Relaxed surfaces of MoZr4Ge3 (I4/mcm)

Miller indices refer to the conventional cell with roughly a = 10.4 Å, c = 5.2 Å. A slab's termination, or an adsorbate's site, needn't be the most stable one. Unless it was free, the lattice is the bulk crystal's, which may come from another functional.

A (211) slab (18 Ge, 6 Mo and 24 Zr atoms), relaxed in LDA:
48
Lattice="7.801 0 0 -2.6034 10.4036 0 0 0 24.9858" pbc="T T F"
Zr 5.267 3.725 7.836
Zr 0.055 8.878 7.771
Ge -0.572 5.916 7.851
Zr 4.662 7.043 7.972
Ge 2.131 1.206 8.407
Mo 4.702 0.827 8.6
Zr 0.973 3.77 8.928
Ge 2.63 8.754 8.852
Zr 5.088 10.118 8.972
Ge 3.354 5.095 9.239
Ge 6.581 2.308 9.72
Ge -1.336 7.761 9.794
Mo 3.925 2.557 9.977
Zr 1.183 6.648 10.068
Zr 5.928 5.121 10.301
Zr 0.328 9.853 10.474
Zr 3.953 7.392 10.988
Zr 1.031 1.837 11.202
Zr 5.7 0.219 11.313
Ge -2.174 9.518 11.588
Mo 3.034 4.341 11.712
Ge 0.437 4.653 11.872
Ge 3.494 1.899 12.514
Zr 5.956 3.125 12.515
Zr -0.758 7.279 12.471
Ge 1.703 8.505 12.472
Ge 4.761 5.751 13.114
Mo 2.163 6.063 13.274
Ge 7.372 0.886 13.397
Zr -0.502 10.185 13.673
Zr 4.166 8.567 13.783
Zr 1.245 3.011 13.998
Zr 4.869 0.551 14.512
Zr -0.731 5.283 14.685
Zr 4.014 3.756 14.918
Mo 1.272 7.847 15.009
Ge 6.534 2.642 15.191
Ge -1.384 8.096 15.266
Ge 1.843 5.308 15.747
Zr 0.11 0.286 16.014
Ge 2.568 1.649 16.133
Zr 4.225 6.633 16.058
Mo 0.496 9.576 16.386
Ge 3.067 9.197 16.579
Zr 0.535 3.361 17.013
Ge 5.77 4.487 17.135
Zr -0.069 6.679 17.15
Zr 5.142 1.526 17.215

A (101) slab (18 Ge, 6 Mo and 24 Zr atoms), relaxed in LDA with the first 18 atoms held:
48
Lattice="7.801 0 0 0.8678 7.7526 0 0 0 28.6123" pbc="T T F"
Zr 5.96 1.429 11.805
Ge 3.467 5.263 12.154
Zr 2.083 7.722 12.458
Mo 3.033 2.712 12.596
Ge 7.367 6.588 12.596
Zr 5.96 4.213 12.733
Ge 0.449 2.565 13.038
Zr 4.85 7.413 13.386
Zr 1.216 4.988 14.132
Ge 4.749 2.084 14.481
Zr 7.038 0.435 14.785
Mo 2.165 1.936 14.922
Ge 6.499 5.812 14.922
Zr 3.982 4.679 15.06
Ge 2.599 7.137 15.364
Zr 7.038 3.219 15.713
Zr 5.092 7.63 16.459
Ge 1.731 3.711 16.807
Ge 5.268 6.917 7.689
Ge 0.369 0.379 7.811
Zr 2.892 1.473 7.849
Mo 4.726 4.459 8.192
Zr 7.705 5.641 8.172
Ge 2.136 4.024 8.458
Zr 5.736 1.339 8.725
Zr 2.943 6.513 9.283
Ge 6.535 3.671 9.919
Zr 0.977 2.009 10.095
Ge 8.256 7.394 10.2
Mo 3.954 3.515 10.26
Zr 5.715 6.26 10.432
Ge 3.454 0.939 10.659
Zr 0.998 4.805 11.064
Zr 8.169 6.16 17.101
Mo 1.28 1.142 17.292
Ge 5.635 5.015 17.256
Zr 4.226 2.698 17.46
Ge 6.491 1.01 17.642
Zr 3.191 5.794 18.05
Zr 7.228 3.446 18.79
Ge 3.109 0.493 19.056
Zr 6.222 6.555 19.398
Mo 0.42 0.318 19.455
Zr 2.21 3.015 19.666
Ge 0.954 5.512 19.909
Ge 4.695 4.197 20.005
Zr 5.444 1.54 20.183
Zr 3.287 6.375 20.888

A (100) slab (12 Ge, 4 Mo and 16 Zr atoms), relaxed in LDA:
32
Lattice="5.2037 0 0 0 10.4005 0 0 0 24.7852" pbc="T T F"
Zr 0 0.924 7.59
Zr 2.602 9.477 7.59
Ge 0 3.537 8.257
Ge 2.602 6.863 8.257
Zr 2.602 2.414 8.849
Zr 0 7.987 8.849
Ge 1.301 0 9.773
Ge 3.903 0 9.773
Mo 1.301 5.2 9.824
Mo 3.903 5.2 9.824
Zr 0 2.245 10.698
Zr 2.602 8.156 10.698
Ge 2.602 3.543 11.372
Ge 0 6.857 11.372
Zr 2.602 0.795 12.101
Zr 0 9.606 12.101
Zr 0 4.405 12.684
Zr 2.602 5.995 12.684
Ge 0 1.657 13.414
Ge 2.602 8.743 13.414
Zr 2.602 2.956 14.087
Zr 0 7.445 14.087
Mo 1.301 0 14.961
Mo 3.903 0 14.961
Ge 1.301 5.2 15.012
Ge 3.903 5.2 15.012
Zr 0 2.786 15.936
Zr 2.602 7.614 15.936
Ge 2.602 1.663 16.529
Ge 0 8.737 16.529
Zr 2.602 4.276 17.195
Zr 0 6.124 17.195

A (001) slab (24 Ge, 8 Mo and 32 Zr atoms), relaxed in LDA:
64
Lattice="10.4005 0 0 0 10.4005 0 0 0 25.4074" pbc="T T F"
Ge 0 0 7.458
Mo 0 5.2 7.842
Zr 0.76 2.303 8.728
Zr 9.641 8.097 8.728
Zr 8.122 0.747 8.776
Zr 2.278 9.653 8.776
Ge 3.526 1.694 8.888
Zr 6.002 2.838 8.948
Ge 8.705 3.492 8.879
Ge 1.696 6.909 8.879
Zr 4.398 7.563 8.948
Ge 6.875 8.706 8.888
Zr 2.752 4.398 8.958
Zr 7.649 6.003 8.958
Ge 5.2 5.2 9.872
Ge 0 0 10.046
Mo 5.2 0 10.006
Mo 0 5.2 10.15
Zr 2.27 0.851 11.367
Ge 6.836 1.62 11.388
Zr 9.56 2.294 11.385
Zr 4.39 2.968 11.416
Zr 7.453 4.394 11.439
Zr 2.948 6.007 11.439
Zr 6.011 7.433 11.416
Zr 0.84 8.107 11.385
Ge 3.565 8.781 11.388
Zr 8.131 9.549 11.367
Ge 1.602 3.578 11.492
Ge 8.798 6.822 11.492
Mo 5.2 0 12.552
Ge 0 0 12.684
Ge 5.2 5.2 12.723
Mo 0 5.2 12.856
Ge 3.598 1.622 13.916
Ge 6.803 8.779 13.916
Zr 8.148 0.807 13.969
Zr 0.811 2.232 13.991
Zr 6.041 2.907 14.022
Ge 8.765 3.581 14.019
Zr 2.93 4.349 14.04
Zr 7.47 6.051 14.04
Ge 1.635 6.82 14.019
Zr 4.36 7.494 14.022
Zr 9.59 8.168 13.991
Zr 2.253 9.594 13.969
Mo 5.2 0 15.257
Mo 0 5.2 15.401
Ge 5.2 5.2 15.361
Ge 0 0 15.536
Zr 2.448 0.802 16.449
Zr 7.952 9.598 16.449
Ge 6.896 1.709 16.528
Zr 9.599 2.363 16.459
Ge 1.675 3.506 16.52
Ge 8.726 6.895 16.52
Zr 0.802 8.038 16.459
Ge 3.504 8.692 16.528
Zr 7.478 4.453 16.631
Zr 2.922 5.947 16.631
Zr 4.441 2.897 16.679
Zr 5.96 7.504 16.679
Mo 5.2 0 17.565
Ge 5.2 5.2 17.949

A (411) slab (30 Ge, 10 Mo and 40 Zr atoms), relaxed in LDA:
80
Lattice="10.7244 0 0 1.2559 11.5617 0 0 0 25.4486" pbc="T T F"
Ge 7.925 6.568 7.5
Zr 3.179 8.248 7.625
Ge 11.336 9.188 7.762
Zr 5.243 5.355 8.047
Mo 7.361 0.972 8.089
Zr 5.799 11.002 8.115
Ge 9.79 1.745 8.174
Zr 0.957 3.784 8.192
Zr 8.148 4.045 8.231
Ge 2.959 1.804 8.267
Zr 2.448 11.235 8.289
Ge 5.95 8.092 8.405
Zr 8.492 9.168 8.381
Ge 2.496 5.927 8.698
Zr 10.401 6.605 8.71
Mo 5.529 2.212 8.943
Zr 10.42 11.008 9.728
Ge 4.094 9.524 9.783
Mo 3.526 3.759 9.894
Ge 6.291 0.061 10.148
Zr 7.651 6.615 10.291
Zr 1.592 8.256 10.262
Zr 0.728 1.995 10.393
Ge 6.017 4.348 10.42
Ge 9.79 4.54 10.444
Zr 4.382 6.862 10.484
Zr 8.09 2.23 10.554
Zr 3.423 0.494 10.696
Ge 9.444 8.606 10.933
Mo 1.591 5.078 10.988
Ge 2.201 10.854 10.996
Zr 6.526 9.305 11.056
Ge 9.767 0.672 12.133
Zr 5.393 2.179 12.085
Ge 2.549 2.992 12.219
Mo 10.389 6.464 12.159
Zr 7.662 4.759 12.637
Zr 3.858 9.301 12.599
Zr 8.55 11.005 12.592
Ge 2.181 7.049 12.658
Zr 4.335 5.014 12.849
Ge 6.012 7.266 12.791
Zr 11.255 9.556 12.812
Zr 10.367 3.31 12.856
Ge 5.644 11.323 13.229
Ge 7.894 2.081 13.315
Mo 8.528 7.852 13.29
Zr 1.544 0.575 13.364
Zr 1.667 5.01 14.392
Ge 5.992 3.462 14.453
Ge 9.473 5.709 14.516
Mo 6.602 9.237 14.46
Zr 3.514 2.259 14.752
Zr 9.571 0.524 14.894
Zr 3.81 7.454 14.965
Ge 9.127 9.776 15.005
Ge 2.176 9.967 15.028
Zr 6.209 0.758 15.056
Zr 6.601 6.059 15.186
Zr 11.266 7.7 15.157
Ge 0.646 2.692 15.301
Mo 4.667 10.556 15.555
Zr 8.497 3.307 15.721
Ge 4.099 4.791 15.665
Mo 1.408 0.541 16.506
Zr 8.516 7.71 16.738
Ge 5.696 8.389 16.751
Ge 2.243 6.223 17.043
Zr 10.426 5.147 17.068
Ge 3.978 0.95 17.182
Zr 5.745 3.08 17.16
Zr 10.769 10.271 17.218
Ge 7.871 1.008 17.275
Zr 2.394 3.313 17.333
Zr 7.236 10.531 17.257
Mo 10.3 1.781 17.359
Zr 2.95 8.96 17.402
Ge 7.581 5.128 17.687
Zr 5.014 6.067 17.824
Ge 10.992 7.747 17.948

A (321) slab (30 Ge, 10 Mo and 40 Zr atoms), relaxed in LDA:
80
Lattice="7.801 0 0 3.4621 14.3003 0 0 0 26.48" pbc="T T F"
Ge 6.606 6.661 7.457
Ge 3.412 4.231 7.586
Ge 2.192 0.17 7.827
Zr 8.17 8.882 7.761
Zr 6.139 11.686 7.773
Zr 1.174 2.791 7.858
Zr 9.06 5.844 8.187
Zr 3.198 9.88 8.292
Ge 8.862 11.478 8.324
Mo 8.141 13.878 8.325
Ge 6.488 1.519 8.509
Zr 5.986 4.282 8.507
Ge 5.681 8.937 8.578
Zr 3.353 13.165 8.621
Zr 3.991 6.72 8.7
Mo 3.881 1.913 8.912
Ge 9.572 8.253 9.984
Ge 4.78 11.14 10.043
Mo 3.026 3.953 10.16
Zr 7.073 7.109 10.214
Zr 0.955 1.427 10.312
Ge 8.224 4.371 10.292
Zr 6.39 13.351 10.304
Zr 7.294 10.142 10.632
Zr 9.145 14.234 10.762
Ge 4.778 5.699 11.092
Zr 4.276 8.634 11.076
Zr 5.941 2.984 11.166
Zr 10.024 10.969 11.195
Mo 2.184 6.079 11.344
Ge 3.848 13.197 11.341
Ge 3.448 1.772 11.506
Ge 7.801 12.464 12.532
Ge 7.367 1.053 12.629
Mo 9.102 8.219 12.571
Zr 1.212 3.298 12.715
Zr 7.038 5.679 12.79
Ge 6.528 8.612 12.824
Zr 5.29 11.281 12.784
Zr 2.076 0.051 13.241
Zr 3.99 4.157 13.239
Zr 4.238 7.226 13.696
Ge 3 9.896 13.656
Zr 10.29 12.829 13.69
Zr 4.854 0.909 13.765
Ge 6.499 3.154 13.851
Ge 1.726 6.044 13.948
Mo 8.226 10.288 13.909
Ge 2.617 2.435 14.974
Ge 5.68 5.311 15.139
Mo 7.343 12.428 15.136
Zr 7.926 1.223 15.314
Zr 7.304 7.538 15.285
Zr 5.251 9.874 15.404
Ge 4.749 12.809 15.388
Zr 8.183 4.273 15.718
Zr 2.234 8.366 15.848
Zr 5.111 2.781 16.168
Zr 3.137 5.157 16.176
Ge 9.105 14.136 16.188
Mo 3.039 0.254 16.32
Zr 10.255 11.398 16.266
Ge 4.748 7.368 16.437
Ge 7.756 10.254 16.496
Mo 2.185 2.294 17.568
Zr 5.536 11.788 17.78
Zr 6.174 5.342 17.859
Ge 3.847 9.571 17.902
Ge 7.378 2.689 17.971
Zr 3.541 14.226 17.973
Mo 1.387 4.63 18.155
Ge 8.466 7.029 18.156
Zr 6.329 8.628 18.188
Zr 8.269 12.663 18.293
Zr 4.892 1.416 18.622
Ge 3.873 4.037 18.653
Zr 3.388 6.822 18.707
Zr 9.159 9.625 18.719
Ge 6.116 14.277 18.894
Ge 2.921 11.847 19.023

A (111) slab (30 Ge, 10 Mo and 40 Zr atoms), relaxed in LDA:
80
Lattice="11.6297 0 0 -2.3284 11.3942 0 0 0 25.6196" pbc="T T F"
Ge 5.504 6.887 7.725
Ge 7.589 3.277 8.309
Zr 10.311 4.017 8.288
Zr 0.434 6.186 8.282
Ge 0.569 9.006 8.287
Zr 1.426 0.18 8.442
Zr 4.749 4.377 8.391
Ge 4.388 10.657 8.443
Zr 3.249 8.178 8.624
Mo 6.462 9.003 8.698
Zr 8.885 0.88 8.761
Ge 3.709 1.725 8.895
Mo 1.733 3.355 8.861
Zr 7.718 5.964 9.003
Zr 9.545 8.342 9.013
Ge -0.347 1.938 9.71
Ge 2.641 5.674 9.756
Zr 2.059 10.646 10.049
Zr 6.24 1.554 10.097
Ge 10.155 5.946 10.408
Zr 5.083 6.737 10.529
Zr 8.403 10.747 10.512
Ge 6.377 4.248 10.609
Ge -0.553 9.969 10.594
Mo 0.586 4.262 10.745
Mo 5.334 9.872 10.714
Zr 9.006 3.454 10.849
Zr 0.726 7.56 10.846
Ge 7.358 8.235 10.981
Zr 1.885 1.292 11.168
Zr 3.737 3.602 11.171
Ge 8.403 0.812 11.686
Ge 3.192 8.685 11.691
Zr 7.867 5.885 12.337
Zr 9.763 8.203 12.339
Ge 4.397 1.164 12.449
Zr 10.841 1.958 12.657
Zr 2.556 6.076 12.685
Mo -0.591 5.24 12.828
Ge 5.218 5.215 12.81
Ge -1.731 10.926 12.809
Mo 4.078 10.901 12.791
Zr 0.93 10.065 12.935
Zr 6.603 2.789 12.963
Ge 1.418 3.583 13.17
Zr 5.353 7.938 13.281
Zr 7.249 10.256 13.283
Ge 9.042 3.935 13.933
Ge 0.294 7.456 13.928
Zr 2.077 1.145 14.448
Zr 3.93 3.455 14.452
Ge 7.758 7.906 14.638
Zr 8.438 1.293 14.771
Zr 2.76 8.581 14.773
Mo 5.229 0.485 14.875
Mo 9.782 6.269 14.905
Ge 11.067 0.499 15.011
Ge 4.039 6.172 15.025
Zr 6.713 5.394 15.107
Zr -1.596 9.404 15.091
Ge 4.961 10.195 15.212
Zr -0.425 3.193 15.523
Zr 1.428 5.495 15.57
Ge 6.162 2.809 15.91
Ge 0.845 10.467 15.864
Zr 5.571 7.799 16.607
Zr 7.398 10.177 16.616
Ge 2.106 3.021 16.725
Mo 4.082 1.392 16.758
Zr 8.559 3.867 16.859
Mo 8.654 7.138 16.922
Zr 0.238 7.963 16.996
Zr 1.066 0.369 17.228
Zr 4.389 4.567 17.178
Ge -0.901 5.484 17.176
Zr 7.133 0.73 17.332
Ge 9.855 1.47 17.311
Ge 2.918 7.135 17.332
Zr 3.052 9.955 17.337
Ge 9.612 9.254 17.895

A (301) slab (24 Ge, 8 Mo and 32 Zr atoms), relaxed in LDA with the first 24 atoms held:
64
Lattice="10.4005 0 0 5.2003 9.3792 0 0 0 26.3127" pbc="T T F"
Ge 13.988 9.203 11.034
Ge 12.013 5.943 11.235
Zr 11.234 8.826 11.6
Zr 7.493 2.421 11.828
Ge 5.2 3.966 11.856
Mo 10.401 3.966 11.856
Zr 7.493 5.51 11.884
Zr 6.033 8.485 12.112
Ge 1.612 1.989 12.476
Ge 8.788 8.108 12.678
Zr 4.367 1.612 13.042
Zr 2.908 4.587 13.27
Ge 5.2 6.131 13.298
Mo 10.401 6.131 13.298
Zr 13.308 7.676 13.326
Zr 9.568 1.271 13.554
Ge 8.788 4.155 13.919
Ge 6.813 0.894 14.12
Zr 6.033 3.778 14.485
Zr 7.493 6.752 14.713
Ge 5.2 8.297 14.741
Mo 10.401 8.297 14.741
Zr 2.292 0.462 14.769
Zr 11.234 3.436 14.997
Ge 10.313 6.694 7.436
Zr 7.973 5.488 7.649
Zr 7.879 8.436 7.646
Mo 5.393 6.719 7.878
Zr 4.069 2.175 7.964
Ge 3.516 4.96 8.202
Ge 1.494 1.578 8.371
Zr 11.169 4.349 8.645
Ge 10.468 9.08 8.692
Zr 12.618 7.367 8.829
Zr 7.693 1.312 9.01
Mo 5.263 8.82 9.078
Zr 5.998 4.199 9.3
Ge 8.747 3.862 9.832
Ge 6.97 7.059 9.784
Zr 9.64 6.692 10.142
Zr 2.978 0.266 10.371
Ge 5.253 1.773 10.364
Mo 10.357 1.797 10.423
Zr 2.88 3.376 10.454
Zr 4.374 6.365 10.657
Ge 12.025 6.331 15.369
Ge 3.503 3.116 15.504
Zr 4.38 5.926 15.925
Mo 5.139 1.173 16.129
Zr 13.321 8.982 16.08
Ge 10.472 1.125 16.269
Zr 8.192 2.772 16.399
Zr 9.664 5.64 16.557
Ge 8.775 8.427 16.776
Ge 6.864 5.197 16.891
Mo 5.237 3.305 17.341
Zr 6.114 8.044 17.312
Zr 2.541 1.609 17.554
Zr 12.646 4.846 17.605
Zr 11.272 7.965 17.761
Ge 10.526 3.209 17.872
Ge 6.708 1.255 18.165
Ge 13.994 7.32 18.29
Zr 9.232 0.641 18.622

A (112) slab (30 Ge, 10 Mo and 40 Zr atoms), relaxed in LDA:
80
Lattice="7.801 0 0 0 14.7086 0 0 0 27.2643" pbc="T T F"
Ge 1.064 14.622 7.404
Ge 5.182 1.47 7.696
Zr 6.292 13.735 8.073
Zr 6.181 8.552 8.186
Zr 7.676 2.163 8.364
Ge 7.399 11.035 8.368
Zr 7.418 5.036 8.536
Mo 4.835 3.67 8.862
Mo 4.884 10.982 9.024
Zr 1.871 12.538 8.971
Zr 2.913 1.039 9.123
Ge 2.1 3.68 9.113
Zr 1.916 9.664 9.144
Zr 2.965 6.241 9.448
Ge 0.465 7.405 9.579
Ge 0.399 14.685 9.871
Ge 4.286 13.38 10.028
Ge 4.283 8.637 10.111
Zr 5.655 1.035 10.498
Zr 5.748 6.326 10.482
Ge 6.513 3.66 10.79
Zr 6.811 12.498 10.842
Zr 6.828 9.515 10.861
Mo 3.883 3.68 11.12
Mo 3.908 11.019 11.208
Zr 1.013 2.208 11.441
Zr 0.956 5.229 11.423
Ge 1.302 11.037 11.644
Zr 2.023 8.364 11.826
Zr 2.088 13.684 11.845
Ge 7.365 0.002 12.387
Ge 3.464 1.38 12.422
Ge 3.465 5.965 12.381
Ge 7.354 7.361 12.413
Zr 4.785 8.396 12.956
Zr 4.837 13.665 12.957
Ge 5.618 11.02 13.238
Zr 5.945 2.192 13.308
Zr 5.947 5.13 13.303
Mo 3.044 3.674 13.605
Mo 3.021 11.035 13.659
Ge 0.447 3.688 14.027
Zr 0.119 9.578 13.961
Zr 0.121 12.517 13.956
Zr 1.229 1.044 14.307
Zr 1.28 6.312 14.308
Ge 2.602 13.328 14.843
Ge 6.513 7.348 14.851
Ge 2.6 8.744 14.883
Ge 6.501 14.707 14.877
Zr 3.978 1.025 15.419
Zr 4.043 6.345 15.439
Ge 4.764 3.672 15.62
Zr 5.11 9.48 15.841
Zr 5.053 12.501 15.823
Mo 2.157 3.689 16.056
Mo 2.183 11.028 16.144
Zr 7.055 2.211 16.423
Zr 7.038 5.194 16.404
Ge 7.354 11.048 16.475
Zr 0.317 8.382 16.782
Zr 0.41 13.674 16.766
Ge 1.78 1.328 17.237
Ge 1.783 6.072 17.153
Ge 5.667 0.023 17.393
Ge 5.601 7.303 17.685
Zr 3.1 8.467 17.816
Zr 4.15 5.045 18.12
Zr 3.153 13.67 18.141
Mo 1.182 3.727 18.241
Ge 3.966 11.029 18.152
Zr 4.195 2.171 18.293
Mo 1.231 11.038 18.402
Zr 6.448 9.673 18.729
Ge 6.468 3.673 18.896
Zr 6.19 12.546 18.9
Zr 7.685 6.157 19.078
Zr 7.575 0.974 19.191
Ge 0.883 13.238 19.569
Ge 5.001 0.087 19.86

A (210) slab (30 Ge, 10 Mo and 40 Zr atoms), relaxed in LDA:
80
Lattice="5.2037 0 0 0 23.2563 0 0 0 25.7447" pbc="T T F"
Zr 2.602 9.909 7.657
Ge 0 18.394 7.66
Zr 2.602 13.146 7.762
Zr 2.602 2.267 8.045
Ge 0 0.578 8.055
Ge 1.33 4.662 8.165
Ge 3.874 4.662 8.165
Ge 0 8.536 8.206
Zr 0 21.094 8.185
Zr 0 11.281 8.394
Zr 2.602 7.134 8.469
Ge 0 14.116 8.606
Mo 1.356 16.348 8.564
Mo 3.848 16.348 8.564
Zr 2.602 19.133 8.695
Zr 2.602 22.701 8.983
Zr 0 2.875 9.756
Ge 2.602 11.48 9.832
Zr 0 6.327 9.861
Zr 2.602 14.267 10.409
Zr 0 18.511 10.42
Mo 1.278 9.307 10.457
Mo 3.926 9.307 10.457
Ge 2.602 17.104 10.622
Ge 1.313 20.902 10.576
Ge 3.891 20.902 10.576
Ge 2.602 1.601 10.711
Zr 2.602 4.361 10.655
Zr 0 0.095 10.895
Zr 0 12.343 11.034
Ge 2.602 7.132 11.174
Zr 0 15.737 11.194
Ge 0 4.459 12.054
Zr 2.602 19.205 12.34
Zr 2.602 22.615 12.348
Zr 2.602 11.538 12.524
Ge 0 10.049 12.611
Zr 0 7.247 12.697
Mo 1.296 2.326 12.872
Mo 3.907 2.326 12.872
Ge 1.306 13.954 12.872
Ge 3.897 13.954 12.872
Zr 0 20.661 13.048
Ge 0 17.858 13.134
Zr 2.602 16.37 13.221
Zr 2.602 5.293 13.397
Zr 2.602 8.702 13.405
Ge 0 0.192 13.69
Zr 0 12.17 14.551
Ge 2.602 20.775 14.571
Zr 0 15.564 14.711
Zr 0 4.556 14.85
Ge 2.602 3.05 15.034
Zr 2.602 0.29 15.089
Ge 2.602 10.804 15.123
Ge 1.313 7.006 15.168
Ge 3.891 7.006 15.168
Zr 0 9.397 15.324
Zr 2.602 13.641 15.336
Mo 1.278 18.6 15.287
Mo 3.926 18.6 15.287
Ge 2.602 16.428 15.913
Zr 0 21.58 15.883
Zr 0 1.777 15.989
Zr 2.602 5.206 16.762
Zr 2.602 8.775 17.049
Ge 0 13.791 17.139
Mo 1.356 11.56 17.181
Mo 3.848 11.56 17.181
Zr 2.602 20.773 17.276
Zr 0 16.626 17.351
Ge 0 19.372 17.539
Zr 0 6.813 17.56
Ge 1.33 23.246 17.58
Ge 3.874 23.246 17.58
Zr 2.602 2.384 17.7
Ge 0 4.073 17.69
Zr 2.602 14.762 17.983
Ge 0 9.513 18.085
Zr 2.602 17.998 18.088

A (110) slab (24 Ge, 8 Mo and 32 Zr atoms), relaxed in LDA:
64
Lattice="5.2037 0 0 0 14.7086 0 0 0 29.7086" pbc="T T F"
Ge 2.602 8.803 7.593
Ge 2.602 13.26 7.593
Mo 1.242 11.031 7.88
Mo 3.962 11.031 7.88
Zr 0 8.474 8.815
Zr 0 13.589 8.815
Zr 2.602 0.929 8.936
Zr 2.602 6.426 8.936
Ge 2.602 3.677 9.589
Zr 0 2.167 10.137
Zr 0 5.187 10.137
Ge 0 11.031 10.072
Zr 2.602 9.596 10.245
Zr 2.602 12.467 10.245
Ge 1.283 7.375 11.136
Ge 3.921 7.375 11.136
Ge 1.283 14.688 11.136
Ge 3.921 14.688 11.136
Zr 2.602 2.209 12.113
Zr 2.602 5.146 12.113
Zr 0 9.536 12.314
Zr 0 12.527 12.314
Ge 0 3.677 12.496
Ge 2.602 11.031 12.671
Zr 0 1.029 13.359
Zr 0 6.325 13.359
Zr 2.602 8.385 13.393
Zr 2.602 13.678 13.393
Ge 2.602 1.39 14.782
Mo 1.305 3.677 14.776
Mo 3.899 3.677 14.776
Ge 2.602 5.964 14.782
Ge 0 8.744 14.927
Mo 1.297 11.031 14.933
Mo 3.907 11.031 14.933
Ge 0 13.318 14.927
Zr 0 1.03 16.316
Zr 0 6.324 16.316
Zr 2.602 8.384 16.349
Zr 2.602 13.679 16.349
Ge 0 3.677 17.038
Ge 2.602 11.031 17.212
Zr 2.602 2.181 17.394
Zr 2.602 5.173 17.394
Zr 0 9.563 17.595
Zr 0 12.5 17.595
Ge 1.319 0.021 18.573
Ge 3.885 0.021 18.573
Ge 1.319 7.333 18.573
Ge 3.885 7.333 18.573
Zr 0 2.241 19.463
Zr 0 5.113 19.463
Ge 2.602 3.677 19.636
Zr 2.602 9.521 19.571
Zr 2.602 12.542 19.571
Ge 0 11.031 20.119
Zr 0 8.283 20.772
Zr 0 13.78 20.772
Zr 2.602 1.12 20.893
Zr 2.602 6.235 20.893
Mo 1.36 3.677 21.829
Mo 3.843 3.677 21.829
Ge 0 1.449 22.115
Ge 0 5.905 22.115
